Relaxed structures: P-3m1 Sc2C(0001) on Fm-3m CaF2(111)

4 cells of Sc2C(0001) on 3 of CaF2(111), with [2-1-10] along [1-21]; the film is strained by +0.0% and +0.0% in the plane and +0.2% along its normal. The learned potential PET-MAD placed the film on the substrate, for up to three pairs of terminations. DFT then relaxed up to 6 Å on each side of the interface, with the rest of the substrate held and the rest of the film rigid, and the same atoms of each slab alone.

The interface (12 C, 18 Ca, 36 F and 24 Sc atoms), relaxed in r2SCAN+rVV10:
90
Lattice="0 6.6465 0 -5.7561 -3.3233 0 0 0 46.08" pbc="T T F"
F -5.752 -3.321 6.534
F -3.833 0.002 6.534
F -1.914 3.325 6.534
Ca -5.754 1.106 7.343
Ca -1.917 1.106 7.343
Ca -3.835 4.429 7.343
F -5.752 -1.108 8.134
F -3.833 2.216 8.134
F -1.914 5.539 8.134
F -1.918 1.107 9.676
F -3.837 4.431 9.676
F 0 4.43 9.676
Ca -1.922 -1.108 10.46
Ca -3.841 2.215 10.46
Ca -0.004 2.215 10.46
F -3.837 -0.002 11.249
F -1.919 3.322 11.249
F 0 6.645 11.249
F -1.919 -1.108 12.82
F -3.837 2.216 12.82
F 0 2.215 12.82
Ca -3.837 0 13.603
Ca 0 0 13.603
Ca -1.919 3.323 13.603
F -3.837 -2.216 14.386
F -1.919 1.108 14.386
F 0 4.431 14.386
F -3.837 0 15.953
F 0 0 15.953
F -1.919 3.323 15.953
Ca -3.837 -2.216 16.736
Ca -1.919 1.108 16.736
Ca 0 4.431 16.736
F -1.919 -1.108 17.52
F -3.837 2.216 17.52
F 0 2.215 17.52
F -5.736 1.105 19.065
F -1.901 1.101 19.088
F -3.822 4.432 19.088
Ca -5.732 -1.118 19.857
Ca -3.808 2.221 19.871
Ca -1.9 5.534 19.854
F -3.846 0.03 20.649
F -5.725 3.273 20.648
F -1.861 3.328 20.63
F -5.717 -1.232 22.197
F -1.951 -1.079 22.181
F -3.701 2.305 22.267
Ca -3.808 0.03 22.992
Ca -1.776 3.329 22.994
Ca 0 6.585 22.996
F -5.697 1.082 23.554
F -1.927 0.94 24.236
F -4.793 2.854 25.039
Sc -5.689 1.162 26.189
Sc -5.634 -2.164 26.285
Sc -2.801 -0.547 26.276
Sc -2.879 2.85 26.277
C -3.776 1.134 27.396
C -0.908 2.809 27.408
C -0.89 6.128 27.411
C -3.774 -2.177 27.496
Sc -4.74 -0.495 28.7
Sc -1.851 1.152 28.675
Sc -4.737 2.799 28.733
Sc -1.833 4.464 28.705
Sc -3.769 1.137 31.69
Sc -0.891 2.798 31.69
Sc -3.769 4.46 31.69
Sc -0.891 6.121 31.69
C -4.728 -0.528 32.927
C -1.85 1.134 32.927
C -4.728 2.795 32.927
C -1.85 4.457 32.927
Sc -5.688 -2.189 34.157
Sc -2.81 -0.528 34.157
Sc -5.688 1.134 34.157
Sc -2.81 2.795 34.157
Sc -3.751 1.128 37.183
Sc -0.873 2.789 37.183
Sc -3.751 4.451 37.183
Sc -0.873 6.112 37.183
C -4.712 -0.537 38.451
C -1.833 1.124 38.451
C -4.712 2.786 38.451
C -1.833 4.448 38.451
Sc -5.671 -2.199 39.614
Sc -2.793 -0.537 39.614
Sc -5.671 1.124 39.614
Sc -2.793 2.786 39.614

The strained slab of P-3m1 Sc2C(0001) alone (12 C and 24 Sc atoms), relaxed in r2SCAN+rVV10:
36
Lattice="0 6.6465 0 -5.7561 -3.3233 0 0 0 26.88" pbc="T T F"
Sc -5.497 -2.352 6.783
Sc -2.619 -0.69 6.783
Sc -5.497 0.971 6.783
Sc -2.619 2.633 6.783
C -3.576 0.972 7.874
C -0.699 2.633 7.874
C -3.576 4.295 7.874
C -0.699 5.957 7.874
Sc -4.533 -0.695 9.209
Sc -1.655 0.967 9.209
Sc -4.533 2.628 9.209
Sc -1.655 4.29 9.209
Sc -3.536 0.906 12.177
Sc -0.658 2.568 12.177
Sc -3.536 4.229 12.177
Sc -0.658 5.891 12.177
C -4.494 -0.758 13.414
C -1.616 0.903 13.414
C -4.494 2.565 13.414
C -1.616 4.227 13.414
Sc -5.455 -2.42 14.644
Sc -2.576 -0.758 14.644
Sc -5.455 0.903 14.644
Sc -2.576 2.565 14.644
Sc -3.517 0.897 17.669
Sc -0.639 2.559 17.669
Sc -3.517 4.221 17.669
Sc -0.639 5.882 17.669
C -4.478 -0.767 18.938
C -1.6 0.894 18.938
C -4.478 2.556 18.938
C -1.6 4.217 18.938
Sc -5.438 -2.429 20.101
Sc -2.559 -0.768 20.101
Sc -5.438 0.894 20.101
Sc -2.559 2.556 20.101
